Relaxed point defects in ZnSiP2 (Pna21)

Each is one defect in a periodic cell, named by the atoms that it adds and removes. Nearby atoms may have rearranged, and its site needn't be the most stable one. Unless it was free, the lattice is the bulk crystal's, which may come from another functional.

One P vacancy (P31Si16Zn16, charge +3), relaxed in r2SCAN:
63
Lattice="-6.457 -7.5692 6.2021 6.457 -7.5692 6.2021 -6.457 7.5692 6.2021" pbc="T T T"
P 0.624 -2.806 2.35
Si -0.472 -0.984 3.088
P -3.643 -2.874 5.329
P -0.44 -0.888 5.345
P -3.827 -6.57 5.455
P 2.614 -6.575 5.486
P -0.584 -4.755 5.462
P -3.829 1.002 5.475
Zn -5.907 -2.902 5.698
Si -2.714 -4.74 6.123
Si -5.969 0.961 6.148
Si -5.949 -6.637 6.179
Si 0.492 -6.575 6.205
Si 3.685 -4.726 6.172
Zn 0.581 -2.819 6.207
Zn -2.633 -0.925 6.168
Si -2.749 2.837 6.205
Zn -5.892 4.716 6.2
P -5.956 -6.721 8.439
P -2.878 -4.74 8.386
P 3.616 -4.643 8.424
P -5.958 0.869 8.42
P 0.63 -10.324 8.527
P 0.427 -6.634 8.459
P -2.588 -0.975 8.539
P -2.762 2.871 8.464
P -2.632 -8.586 8.571
P 3.854 -8.533 8.568
P 0.589 -2.76 8.568
Si -3.713 -10.42 9.289
Si 2.773 -10.373 9.255
Si -0.501 -8.503 9.257
Zn 2.626 -6.622 9.312
Zn -0.597 -4.689 9.311
Si -0.447 -0.908 9.294
Zn -7 2.865 9.31
Zn -3.795 -6.69 9.355
Zn -7.313 -5.15 9.409
Si -3.145 -2.889 9.42
Si -7.271 -0.521 9.432
Zn -3.784 0.945 9.356
P -3.694 -10.455 11.544
P -0.486 -8.443 11.529
P -0.438 -0.899 11.548
P -10.15 -2.886 11.58
P -3.618 -2.88 11.556
P -6.95 -0.85 11.569
P -0.637 -12.406 11.686
P -3.834 -6.556 11.682
P -7.069 -4.788 11.666
P -0.614 -4.781 11.665
Zn -2.678 -8.501 12.346
Zn -5.891 -2.848 12.325
Si -5.955 -6.619 12.388
Si -2.725 -4.755 12.418
Zn -9.157 -0.94 12.436
Zn -2.619 -0.898 12.423
P -5.987 -6.642 14.645
P -2.694 -8.593 14.71
P -2.742 -4.671 14.663
Si -3.765 -10.405 15.544
Zn -3.82 -6.571 15.506
Zn -7.017 -4.698 15.494

One P vacancy (P31Si16Zn16, charge -3), loosely relaxed in r2SCAN:
63
Lattice="-6.457 -7.5692 6.2021 6.457 -7.5692 6.2021 -6.457 7.5692 6.2021" pbc="T T T"
P 0.574 -2.814 2.394
Si -0.505 -0.916 3.083
P -0.444 -0.858 5.348
P -3.709 -2.862 5.358
P -3.842 -6.554 5.476
P 2.585 -6.538 5.478
P -0.624 -4.807 5.488
P -3.831 1.015 5.455
Si 0.437 -6.692 6.225
Si -5.966 -6.569 6.21
Si -2.767 -4.711 6.195
Si 3.708 -4.722 6.195
Zn 0.548 -2.85 6.203
Zn -2.648 -0.912 6.217
Si -5.945 0.893 6.238
Si -2.757 2.867 6.171
Zn -5.88 4.743 6.214
Zn -5.904 -2.722 6.315
P 3.648 -4.643 8.449
P -6.023 0.426 8.444
P -2.816 2.923 8.448
P -2.64 -8.534 8.538
P -6.077 -6.563 8.482
P 0.42 -6.627 8.492
P -2.899 -4.57 8.458
P 0.607 -10.326 8.58
P 3.82 -8.561 8.567
P 0.53 -2.792 8.585
Si -6.044 -2.106 8.627
P -2.559 -0.912 8.583
Si -3.74 -10.362 9.286
Si 2.743 -10.407 9.303
Si -0.513 -8.482 9.288
Zn -3.845 -6.582 9.288
Zn 2.639 -6.598 9.295
Zn -0.685 -4.705 9.34
Zn -7.051 -4.308 9.289
Si -3.825 -2.64 9.264
Si -0.459 -0.9 9.286
Zn -3.883 0.961 9.284
Zn -7.021 2.561 9.318
P -6.854 -0.849 11.407
P -3.697 -10.443 11.549
P -0.516 -8.431 11.51
P -10.16 -2.865 11.522
P -3.682 -2.875 11.545
P -0.447 -0.85 11.562
P -0.602 -12.291 11.697
P -3.848 -6.543 11.664
P -0.591 -4.804 11.726
P -7.078 -4.721 11.678
Zn -8.986 -0.939 12.335
Si -5.98 -6.554 12.385
Si -2.736 -4.712 12.394
Zn -5.901 -2.719 12.413
Zn -2.675 -0.913 12.383
Zn -2.711 -8.5 12.507
P -5.98 -6.613 14.652
P -2.769 -4.696 14.659
P -2.538 -8.642 14.821
Si -3.771 -10.329 15.426
Zn -3.755 -6.737 15.474
Zn -7.057 -4.688 15.52

One P vacancy (P31Si16Zn16, charge +1), relaxed in r2SCAN:
63
Lattice="-6.457 -7.5692 6.2021 6.457 -7.5692 6.2021 -6.457 7.5692 6.2021" pbc="T T T"
P 0.61 -2.808 2.365
Si -0.485 -0.973 3.089
P -3.63 -2.862 5.346
P -0.456 -0.893 5.351
P -3.823 -6.568 5.458
P 2.62 -6.554 5.453
P -0.623 -4.786 5.476
P -3.836 1.023 5.451
Zn -5.895 -2.876 5.762
Si -5.95 -6.647 6.181
Si 0.497 -6.61 6.184
Si -2.751 -4.734 6.204
Si 3.692 -4.723 6.17
Zn 0.571 -2.847 6.198
Zn -2.65 -0.89 6.213
Si -5.956 0.971 6.194
Si -2.738 2.849 6.189
Zn -5.892 4.719 6.201
P -5.961 -6.707 8.445
P 0.419 -6.639 8.446
P 3.63 -4.652 8.426
P -2.741 2.928 8.448
P -2.624 -8.543 8.55
P -2.868 -4.578 8.46
P -5.993 0.873 8.451
P 0.618 -10.341 8.599
P 3.841 -8.545 8.557
P 0.604 -2.767 8.562
P -2.652 -0.951 8.566
Si -3.71 -10.378 9.285
Si 2.763 -10.384 9.276
Si -0.5 -8.498 9.276
Zn -3.761 -6.593 9.313
Zn 2.621 -6.622 9.292
Zn -0.619 -4.679 9.301
Si -3.872 -2.711 9.277
Si -6.742 -1.074 9.279
Si -0.503 -0.95 9.288
Zn -3.794 1.003 9.286
Zn -7.039 2.827 9.313
Zn -7.257 -5.062 9.405
P -3.681 -10.437 11.547
P -0.482 -8.424 11.545
P -3.705 -2.869 11.535
P -6.883 -0.896 11.541
P -0.463 -0.902 11.549
P -10.146 -2.883 11.559
P -0.623 -12.398 11.69
P -3.832 -6.565 11.676
P -7.047 -4.766 11.688
P -0.615 -4.778 11.664
Zn -2.665 -8.502 12.432
Si -5.957 -6.626 12.393
Si -2.749 -4.723 12.379
Zn -5.869 -2.812 12.441
Zn -9.095 -0.944 12.383
Zn -2.665 -0.921 12.391
P -2.776 -4.676 14.641
P -5.959 -6.702 14.661
P -2.496 -8.626 14.78
Si -3.714 -10.368 15.503
Zn -3.723 -6.666 15.498
Zn -6.996 -4.74 15.497

One P vacancy (P31Si16Zn16, charge -1), loosely relaxed in r2SCAN:
63
Lattice="-6.457 -7.5692 6.2021 6.457 -7.5692 6.2021 -6.457 7.5692 6.2021" pbc="T T T"
P 0.629 -2.775 2.381
P -2.373 -0.911 2.389
Si -0.119 -0.767 3.202
P -3.669 -2.891 5.335
P -3.864 -6.559 5.438
P -0.464 -0.94 5.431
P -3.845 0.985 5.446
P 2.634 -6.582 5.462
P -0.616 -4.784 5.47
Si 3.75 -4.727 6.132
Zn -5.901 -2.841 6.121
Si 0.494 -6.616 6.162
Si -2.757 -4.767 6.178
Zn 0.584 -2.869 6.23
Zn -2.663 -0.953 6.215
Si -5.979 0.969 6.163
Si -2.738 2.808 6.162
Zn -5.896 4.765 6.206
Si -5.961 -6.515 6.378
P 0.463 -6.669 8.431
P 3.698 -4.702 8.41
P -5.998 0.896 8.435
P -2.731 2.848 8.421
P 0.676 -10.272 8.543
P -2.69 -8.577 8.547
P -2.958 -4.825 8.45
P -5.824 -2.762 8.508
P 0.579 -2.821 8.591
P -2.596 -1.048 8.577
Zn -4.327 -6.842 9.236
Si -3.705 -10.46 9.252
Si 2.866 -10.301 9.273
Si -0.524 -8.493 9.255
Zn 2.695 -6.678 9.267
Zn -0.687 -4.779 9.276
Zn -7.075 -4.55 9.341
Si -3.704 -2.877 9.283
Si -0.47 -0.954 9.329
Si -6.968 -0.949 9.262
Zn -3.783 0.9 9.293
Zn -7.035 2.866 9.29
P -3.693 -10.471 11.526
P -0.471 -8.438 11.522
P -10.133 -2.911 11.54
P -3.666 -2.878 11.549
P -6.922 -0.895 11.526
P -0.605 -12.329 11.594
P -3.877 -6.572 11.627
P -0.39 -0.819 11.57
P -7.044 -4.827 11.673
P -0.624 -4.768 11.654
Zn -2.678 -8.503 12.361
Si -5.963 -6.673 12.441
Si -2.76 -4.746 12.367
Zn -5.874 -2.838 12.382
Zn -9.14 -0.914 12.372
Zn -2.572 -0.934 12.424
P -2.787 -4.652 14.635
P -2.645 -8.581 14.742
P -5.994 -6.674 14.677
Si -3.726 -10.431 15.482
Zn -3.792 -6.611 15.509
Zn -6.978 -4.671 15.46

One P vacancy (P31Si16Zn16, charge -2, atomic moments summing to 0.4 μB), loosely relaxed in r2SCAN:
63
Lattice="-6.457 -7.5692 6.2021 6.457 -7.5692 6.2021 -6.457 7.5692 6.2021" pbc="T T T"
P 0.586 -2.81 2.376
Si -0.508 -0.933 3.089
P -3.766 -2.865 5.415
P -0.452 -0.871 5.351
P -3.821 1.018 5.437
P -3.828 -6.555 5.472
P 2.597 -6.549 5.451
P -0.632 -4.809 5.487
Si 0.45 -6.704 6.162
Si -5.956 -6.589 6.198
Si -2.778 -4.703 6.218
Si 3.707 -4.734 6.168
Zn 0.563 -2.857 6.19
Zn -2.659 -0.92 6.217
Si -5.94 0.927 6.2
Si -2.741 2.865 6.154
Zn -5.885 4.742 6.2
Zn -6.009 -2.743 6.447
P 0.399 -6.638 8.446
P 3.629 -4.656 8.419
P -6.001 0.563 8.416
P -2.78 2.933 8.428
P -2.627 -8.53 8.516
P -6.035 -6.607 8.471
P -2.938 -4.522 8.475
P 0.603 -10.331 8.597
P 3.814 -8.568 8.586
P 0.56 -2.783 8.57
P -8.934 -1.087 8.599
P -2.575 -0.915 8.579
Si -6.275 -1.826 8.836
Si -3.725 -10.36 9.267
Si 2.724 -10.406 9.34
Si -0.512 -8.491 9.29
Zn -3.807 -6.574 9.292
Zn 2.618 -6.609 9.28
Zn -0.696 -4.69 9.31
Zn -7.093 -4.536 9.258
Si -3.901 -2.588 9.325
Si -0.465 -0.912 9.278
Zn -3.838 0.984 9.259
Zn -7.019 2.645 9.314
P -6.823 -0.94 11.366
P -3.682 -10.447 11.531
P -0.496 -8.426 11.524
P -10.158 -2.874 11.516
P -3.676 -2.871 11.581
P -0.453 -0.856 11.553
P -0.594 -12.301 11.707
P -3.833 -6.552 11.671
P -0.598 -4.791 11.699
P -7.052 -4.73 11.654
Zn -8.991 -0.955 12.301
Si -5.964 -6.576 12.384
Si -2.732 -4.715 12.406
Zn -2.667 -0.911 12.406
Zn -2.69 -8.504 12.483
Zn -5.875 -2.767 12.45
P -5.954 -6.634 14.655
P -2.769 -4.683 14.673
Si -3.744 -10.339 15.43
Zn -3.711 -6.73 15.48
Zn -7.03 -4.703 15.524

One Zn vacancy (P32Si16Zn15, charge -2), relaxed in r2SCAN:
63
Lattice="-6.457 -7.5692 6.2021 6.457 -7.5692 6.2021 -6.457 7.5692 6.2021" pbc="T T T"
P 0.616 -2.776 2.357
Si -0.497 -0.951 3.079
P -3.691 -2.902 5.344
P -0.45 -0.895 5.341
P -3.824 -6.591 5.465
P 2.612 -6.562 5.47
P -0.615 -4.772 5.459
P -3.849 0.986 5.455
Si -5.965 -6.62 6.181
Si 0.458 -6.636 6.156
Si -2.745 -4.739 6.182
Si 3.731 -4.743 6.178
Zn -5.885 -2.834 6.21
Zn 0.575 -2.843 6.193
Zn -2.658 -0.952 6.195
Si -5.974 0.953 6.186
Si -2.698 2.799 6.158
Zn -5.875 4.72 6.18
P -6.011 -6.668 8.449
P 0.441 -6.675 8.434
P -2.783 -4.676 8.448
P 3.696 -4.672 8.445
P -6.006 0.9 8.448
P -2.769 2.883 8.435
P -2.599 -8.575 8.558
P 3.834 -8.58 8.559
P -5.84 -2.765 8.56
P 0.615 -2.778 8.567
P -2.62 -1.013 8.569
Si -3.703 -10.405 9.27
Si 2.687 -10.398 9.275
Si -0.45 -8.559 9.275
Zn -3.795 -6.643 9.3
Zn 2.649 -6.632 9.279
Zn -0.577 -4.732 9.298
Si -3.719 -2.84 9.342
Si -6.932 -0.938 9.339
Si -0.491 -0.942 9.285
Zn -3.796 0.942 9.302
Zn -7.047 2.853 9.286
Zn -7.016 -4.7 9.362
P -3.675 -10.466 11.541
P -0.459 -8.457 11.548
P -10.122 -2.907 11.549
P -0.595 -12.351 11.649
P -3.837 -2.914 11.573
P -6.78 -0.973 11.573
P -0.476 -0.894 11.551
P -3.85 -6.567 11.669
P -0.622 -4.786 11.668
P -7.034 -4.725 11.718
Zn -2.66 -8.497 12.4
Si -6.002 -6.581 12.365
Si -2.777 -4.691 12.353
Zn -9 -0.967 12.371
Zn -2.714 -1.004 12.375
P -6.014 -6.669 14.642
P -2.785 -4.663 14.632
P -5.824 -2.742 14.643
P -2.606 -8.569 14.773
Si -3.708 -10.397 15.49
Zn -3.804 -6.623 15.488
Zn -6.987 -4.646 15.452

One Zn vacancy (P32Si16Zn15, charge -1, atomic moments summing to 0.5 μB), loosely relaxed in r2SCAN:
63
Lattice="-6.457 -7.5692 6.2021 6.457 -7.5692 6.2021 -6.457 7.5692 6.2021" pbc="T T T"
P 0.617 -2.78 2.359
Si -0.494 -0.955 3.082
P -3.692 -2.899 5.348
P -0.465 -0.909 5.345
P -3.813 -6.613 5.465
P 2.615 -6.547 5.463
P -0.623 -4.786 5.457
P -3.858 1.014 5.455
Si -5.968 -6.635 6.187
Si 0.463 -6.64 6.167
Si -2.757 -4.746 6.179
Si 3.736 -4.732 6.182
Zn 0.571 -2.856 6.189
Zn -5.889 -2.841 6.201
Zn -2.678 -0.94 6.19
Si -5.998 0.966 6.187
Si -2.701 2.817 6.17
Zn -5.878 4.719 6.19
P 0.445 -6.67 8.441
P -2.782 -4.685 8.446
P 3.696 -4.674 8.446
P -6.006 0.908 8.446
P -2.761 2.889 8.441
P -6.011 -6.673 8.451
P -5.861 -2.777 8.549
P -2.591 -8.574 8.562
P 3.83 -8.576 8.576
P 0.618 -2.782 8.562
P -2.627 -1.001 8.566
Si -3.7 -10.401 9.274
Si 2.681 -10.397 9.283
Si -0.438 -8.559 9.272
Zn -3.794 -6.648 9.297
Zn 2.652 -6.626 9.285
Zn -0.575 -4.727 9.291
Si -3.733 -2.836 9.291
Si -0.493 -0.951 9.28
Si -6.926 -0.935 9.323
Zn -3.796 0.956 9.298
Zn -7.044 2.854 9.288
Zn -7.021 -4.715 9.357
P -3.671 -10.458 11.544
P -0.447 -8.458 11.544
P -10.124 -2.9 11.548
P -3.769 -2.856 11.547
P -0.476 -0.909 11.546
P -0.586 -12.361 11.645
P -6.744 -0.997 11.562
P -3.856 -6.582 11.667
P -0.651 -4.761 11.657
P -7.027 -4.744 11.708
Zn -2.648 -8.501 12.403
Si -6.009 -6.605 12.371
Si -2.815 -4.71 12.382
Zn -8.991 -0.99 12.386
Zn -2.701 -0.939 12.409
P -6.017 -6.674 14.646
P -2.793 -4.664 14.649
P -5.823 -2.749 14.63
P -2.606 -8.564 14.775
Si -3.704 -10.398 15.488
Zn -3.807 -6.628 15.492
Zn -6.979 -4.651 15.454

One Si vacancy (P32Si15Zn16, charge -4), loosely relaxed in r2SCAN:
63
Lattice="-6.457 -7.5692 6.2021 6.457 -7.5692 6.2021 -6.457 7.5692 6.2021" pbc="T T T"
P 0.616 -2.804 2.351
Si -0.507 -1.017 3.184
P -3.662 -2.87 5.343
P -0.314 -0.759 5.329
P 2.613 -6.55 5.447
P -3.854 -6.554 5.466
P -0.619 -4.79 5.465
P -3.805 1.036 5.478
Zn 0.514 -2.755 6.143
Si -5.938 0.966 6.15
Si -2.663 2.918 6.113
Si -5.982 -6.635 6.239
Si 0.482 -6.616 6.169
Si -2.751 -4.732 6.185
Si 3.72 -4.715 6.184
Zn -5.872 -2.854 6.186
Zn -2.48 -0.913 6.15
Zn -5.887 4.742 6.203
P 0.454 -6.692 8.436
P -2.783 -4.674 8.449
P 3.681 -4.668 8.443
P -6.003 0.876 8.427
P -2.759 2.919 8.41
P -6.023 -6.721 8.48
P 0.6 -10.392 8.558
P -2.624 -8.562 8.565
P 3.831 -8.588 8.559
P -5.842 -2.809 8.563
P 0.596 -2.757 8.557
P -2.585 -1.002 8.564
Si -3.716 -10.413 9.286
Si 2.734 -10.416 9.269
Si -0.484 -8.554 9.271
Zn 2.667 -6.638 9.314
Zn -0.558 -4.707 9.295
Si -3.706 -2.813 9.292
Si -6.952 -0.972 9.267
Si -0.437 -0.862 9.326
Zn -3.777 0.949 9.252
Zn -7.047 2.836 9.284
Zn -3.808 -6.609 9.435
Zn -7.051 -4.748 9.42
P -0.44 -8.462 11.532
P -3.686 -2.925 11.548
P -10.185 -2.834 11.526
P -6.885 -0.903 11.535
P -3.678 -10.441 11.554
P -0.492 -0.898 11.592
P -0.609 -12.372 11.667
P -7.064 -4.91 11.729
P -0.572 -4.763 11.666
P -3.988 -6.53 11.751
Zn -2.695 -8.371 12.34
Si -2.746 -4.842 12.319
Zn -5.959 -2.969 12.346
Zn -2.695 -0.961 12.4
Zn -9.104 -0.92 12.384
P -6.032 -6.747 14.486
P -2.782 -4.691 14.623
P -2.619 -8.558 14.752
Si -3.736 -10.38 15.469
Zn -3.938 -6.625 15.47
Zn -6.987 -4.874 15.471

One Si vacancy (P32Si15Zn16, charge -3, atomic moments summing to 0.5 μB), relaxed in r2SCAN:
63
Lattice="-6.457 -7.5692 6.2021 6.457 -7.5692 6.2021 -6.457 7.5692 6.2021" pbc="T T T"
P 0.615 -2.797 2.367
Si -0.525 -1 3.163
P -3.681 -2.9 5.336
P -0.387 -0.729 5.319
P 2.613 -6.559 5.447
P -3.849 -6.566 5.459
P -0.607 -4.765 5.47
P -3.831 0.984 5.481
Si -5.982 -6.629 6.214
Si 0.486 -6.609 6.175
Si -2.746 -4.744 6.183
Si 3.703 -4.719 6.18
Zn -5.878 -2.857 6.194
Zn 0.534 -2.709 6.166
Zn -2.529 -0.961 6.156
Si -5.964 0.959 6.157
Si -2.719 2.838 6.152
Zn -5.85 4.738 6.217
P 0.439 -6.685 8.44
P -2.778 -4.683 8.446
P 3.658 -4.686 8.441
P -6.019 0.878 8.433
P -2.774 2.893 8.431
P 3.822 -8.579 8.547
P -6.005 -6.726 8.46
P 0.602 -10.404 8.575
P -2.617 -8.564 8.567
P -5.838 -2.81 8.573
P 0.604 -2.749 8.568
P -2.58 -0.998 8.562
Si -3.715 -10.407 9.285
Si 2.745 -10.419 9.265
Si -0.48 -8.554 9.276
Zn 2.647 -6.651 9.312
Zn -7.047 -4.772 9.314
Zn -0.56 -4.698 9.3
Si -3.693 -2.816 9.28
Si -6.957 -0.975 9.273
Si -0.436 -0.853 9.328
Zn -3.796 0.925 9.263
Zn -7.047 2.841 9.293
Zn -3.793 -6.61 9.424
P -3.675 -10.43 11.55
P -0.45 -8.473 11.538
P -10.126 -2.867 11.534
P -3.663 -2.911 11.538
P -6.884 -0.912 11.547
P -7.09 -4.828 11.64
P -0.471 -0.913 11.593
P -0.625 -12.359 11.678
P -3.946 -6.496 11.729
P -0.554 -4.747 11.672
Si -2.722 -4.818 12.319
Zn -2.7 -8.369 12.352
Zn -5.884 -2.945 12.391
Zn -2.673 -0.953 12.396
Zn -9.098 -0.92 12.394
P -6.042 -6.723 14.503
P -2.774 -4.692 14.618
P -2.625 -8.551 14.757
Si -3.721 -10.385 15.469
Zn -3.94 -6.609 15.463
Zn -7 -4.867 15.494

One interstitial P atom (P33Si16Zn16, charge +1), loosely relaxed in r2SCAN:
65
Lattice="-6.457 -7.5692 6.2021 6.457 -7.5692 6.2021 -6.457 7.5692 6.2021" pbc="T T T"
P 0.579 -2.745 2.357
Si -0.516 -0.928 3.122
P -3.695 -2.869 5.344
P -0.465 -0.868 5.373
P -3.845 0.959 5.432
P 2.603 -6.541 5.479
P -0.625 -4.76 5.452
P -3.849 -6.582 5.702
Si -6.079 -6.592 6.229
Si 0.474 -6.566 6.202
Si 3.708 -4.716 6.167
Si -2.718 -4.645 6.244
Zn -5.892 -2.827 6.18
Zn 0.546 -2.828 6.188
Zn -2.667 -0.934 6.212
Si -5.966 0.957 6.153
Si -2.771 2.776 6.174
Zn -5.934 4.76 6.208
P -2.771 -7.092 7.605
P -2.33 -9.115 8.25
P 3.645 -4.664 8.419
P -6 0.918 8.408
P -2.787 2.845 8.448
P 0.442 -6.658 8.457
P -6.216 -6.601 8.461
P -2.751 -4.438 8.49
P -5.84 -2.763 8.538
P 0.564 -2.757 8.545
P 0.699 -10.383 8.561
P 3.839 -8.58 8.572
P -2.632 -0.87 8.57
Si -6.922 -0.933 9.198
Si -3.786 -10.491 9.291
Si 2.799 -10.427 9.293
Si -0.366 -8.567 9.264
Zn 2.654 -6.637 9.276
Zn -4.103 -6.201 9.316
Zn -0.573 -4.699 9.323
Zn -7.112 -4.615 9.34
Si -3.725 -2.658 9.309
Si -0.508 -0.914 9.289
Zn -3.835 0.969 9.333
Zn -7.025 2.851 9.285
P -6.664 -0.891 11.424
P -3.709 -10.447 11.536
P -0.479 -8.455 11.515
P -10.238 -3.001 11.469
P -0.488 -0.875 11.55
P -0.623 -12.321 11.644
P -3.85 -6.546 11.615
P -3.648 -2.871 11.564
P -7.082 -4.77 11.695
P -0.596 -4.774 11.668
Zn -8.698 -1.508 12.131
Zn -2.68 -8.484 12.353
Si -5.962 -6.6 12.411
Si -2.72 -4.738 12.383
Zn -5.82 -2.883 12.41
Zn -2.674 -0.911 12.419
P -2.622 -8.574 14.744
P -5.965 -6.654 14.69
P -2.753 -4.718 14.66
Si -3.764 -10.406 15.419
Zn -7.031 -4.707 15.483
Zn -3.747 -6.685 15.556

One interstitial P atom (P33Si16Zn16, charge +3), loosely relaxed in r2SCAN:
65
Lattice="-6.457 -7.5692 6.2021 6.457 -7.5692 6.2021 -6.457 7.5692 6.2021" pbc="T T T"
P 0.65 -2.749 2.37
Si -0.462 -0.92 3.051
P -3.728 -2.926 5.32
P -0.503 -0.805 5.31
P 2.599 -6.576 5.463
P -3.845 0.981 5.482
P -0.691 -4.82 5.643
Si -2.955 -4.874 6.038
Zn 0.953 -2.385 6.087
Si 0.513 -6.687 6.244
Si -6.02 -6.639 6.164
Si 3.741 -4.787 6.188
Zn -5.922 -2.852 6.208
Zn -2.698 -0.959 6.21
Si -5.963 0.959 6.21
Si -2.74 2.8 6.184
Zn -5.875 4.756 6.202
P -1.144 -3.428 7.344
P -5.969 -6.636 8.425
P 3.701 -4.755 8.441
P -2.788 -4.643 8.365
P -2.764 2.866 8.436
P -2.574 -8.582 8.535
P 0.519 -6.756 8.477
P 0.606 -2.693 8.498
P -6.043 0.915 8.483
P 0.615 -10.373 8.563
P 3.861 -8.578 8.556
P -5.863 -2.781 8.562
P -2.674 -0.964 8.573
Si -3.664 -10.41 9.24
Zn -7.021 2.941 9.23
Si 2.74 -10.401 9.264
Si -0.467 -8.57 9.314
Zn -3.799 -6.771 9.343
Zn 2.703 -6.682 9.342
Zn -7.019 -4.716 9.305
Si -3.768 -2.78 9.33
Si -6.963 -0.956 9.29
Si -0.556 -0.867 9.294
Zn -3.85 0.978 9.316
Zn -0.533 -4.97 9.436
P -3.49 -10.467 11.486
P -10.146 -2.929 11.54
P -6.926 -0.895 11.543
P -0.502 -0.914 11.542
P -0.435 -8.453 11.566
P -3.707 -2.895 11.571
P -10.377 0.848 11.605
P -0.606 -12.366 11.655
P -3.838 -6.568 11.678
P -0.611 -4.753 11.718
P -7.081 -4.74 11.652
Zn -2.601 -8.469 12.412
Si -5.987 -6.548 12.371
Si -2.757 -4.733 12.4
Zn -5.905 -2.838 12.415
Zn -9.099 -0.998 12.387
Zn -2.689 -0.951 12.403
P -6.017 -6.65 14.629
P -2.784 -4.697 14.668
P -2.643 -8.602 14.761
Zn -3.822 -6.667 15.445
Si -3.62 -10.498 15.506
Zn -7.03 -4.715 15.501

One interstitial P atom (P33Si16Zn16, charge -1), loosely relaxed in r2SCAN:
65
Lattice="-6.457 -7.5692 6.2021 6.457 -7.5692 6.2021 -6.457 7.5692 6.2021" pbc="T T T"
P -0.781 0.667 1.96
P 0.599 -2.807 2.35
Si -0.667 -1.141 3.125
P -3.846 -6.619 5.444
P -3.731 -2.96 5.38
P -0.502 -0.944 5.362
P 2.615 -6.597 5.5
P -0.614 -4.803 5.466
P -3.851 0.977 5.466
Si 0.483 -6.623 6.206
Si -2.744 -4.795 6.196
Si 3.716 -4.761 6.21
Zn -5.936 -2.869 6.225
Zn 0.558 -2.873 6.2
Zn -2.706 -0.987 6.209
Si -5.977 0.969 6.194
Si -2.764 2.812 6.18
Zn -5.916 4.77 6.175
Si -5.959 -6.538 6.274
P -5.371 -5.761 8.322
P -2.828 2.87 8.439
P 0.443 -6.698 8.464
P 3.663 -4.668 8.48
P -2.648 -4.615 8.454
P -6.011 0.984 8.458
P 0.509 -10.421 8.566
P 3.654 -8.753 8.611
P -2.624 -8.607 8.568
P 0.621 -2.776 8.553
P -5.871 -2.622 8.574
P -2.652 -1.004 8.575
Si 2.603 -10.549 9.323
Si -3.739 -10.425 9.306
Si -0.499 -8.548 9.297
Zn 2.664 -6.687 9.301
Zn -0.489 -4.703 9.326
Si -3.732 -2.839 9.29
Si -0.515 -0.984 9.281
Si -6.947 -0.831 9.304
Zn -3.822 0.925 9.33
Zn -7.055 2.876 9.313
Zn -3.585 -6.646 9.391
Zn -7.054 -4.456 9.376
P -10.154 -2.906 11.548
P -0.462 -0.853 11.516
P -0.644 -12.344 11.637
P -3.698 -10.485 11.565
P -0.451 -8.455 11.556
P -3.706 -2.93 11.554
P -6.917 -0.886 11.564
P -3.825 -6.612 11.702
P -7.082 -4.811 11.677
P -0.619 -4.776 11.68
Zn -2.646 -8.546 12.414
Si -5.984 -6.656 12.357
Si -2.755 -4.765 12.4
Zn -5.902 -2.863 12.396
Zn -9.123 -0.958 12.4
Zn -2.647 -0.983 12.423
P -6.03 -6.706 14.626
P -2.803 -4.745 14.664
P -2.605 -8.557 14.772
Si -3.722 -10.369 15.484
Zn -3.826 -6.68 15.499
Zn -7.107 -4.785 15.489

One interstitial P atom (P33Si16Zn16, charge -3), loosely relaxed in r2SCAN:
65
Lattice="-6.457 -7.5692 6.2021 6.457 -7.5692 6.2021 -6.457 7.5692 6.2021" pbc="T T T"
P 0.603 -2.792 2.339
Si -0.533 -0.992 3.084
P -3.662 -2.919 5.29
P -0.484 -0.911 5.359
P 2.598 -6.5 5.489
P -0.658 -4.787 5.463
P -3.838 1.01 5.452
Si -2.854 -4.92 5.996
Si -5.971 -6.686 6.148
Zn -5.867 4.783 6.149
Si 0.469 -6.579 6.192
Si 3.76 -4.71 6.196
Zn -5.825 -2.851 6.21
Zn 0.572 -2.864 6.243
Si -5.965 0.99 6.188
Si -2.725 2.83 6.16
Zn -2.701 -0.951 6.289
P -3.503 -4.976 8.038
P -5.986 -6.77 8.428
P -2.018 -3.465 8.427
P -6.104 0.982 8.431
P -2.751 2.968 8.427
P -2.603 -8.588 8.524
P 0.443 -6.655 8.451
P 3.849 -4.737 8.454
P 0.563 -10.364 8.571
P 3.791 -8.558 8.561
P -5.733 -2.746 8.578
P 0.877 -2.747 8.569
P -2.842 -0.513 8.622
Si -0.664 -1.07 9.177
Si -3.716 -10.372 9.264
Si 2.688 -10.388 9.255
Si -0.485 -8.513 9.28
Zn -3.8 -6.827 9.34
Zn 2.658 -6.606 9.293
Zn -6.859 -4.736 9.258
Si -6.881 -0.923 9.265
Zn -7.117 2.899 9.297
Zn -0.302 -4.639 9.389
Si -3.661 -2.413 9.389
Zn -3.995 1.271 9.367
P -10.369 0.838 11.441
P -3.681 -10.438 11.53
P -0.422 -8.447 11.541
P -10.102 -2.898 11.517
P -6.902 -0.859 11.538
P -0.519 -0.912 11.474
P -7.052 -4.794 11.637
P -3.75 -2.791 11.612
P -0.573 -12.368 11.672
P -3.83 -6.556 11.653
P -0.589 -4.76 11.691
Si -2.752 -4.672 12.326
Zn -2.629 -8.493 12.371
Si -5.981 -6.63 12.372
Zn -5.935 -2.831 12.414
Zn -9.114 -0.934 12.357
Zn -2.662 -0.871 12.41
P -6.068 -6.751 14.604
P -2.844 -4.673 14.601
P -2.516 -8.58 14.725
Zn -3.863 -6.743 15.323
Si -3.537 -10.428 15.452
Zn -7.019 -4.789 15.5
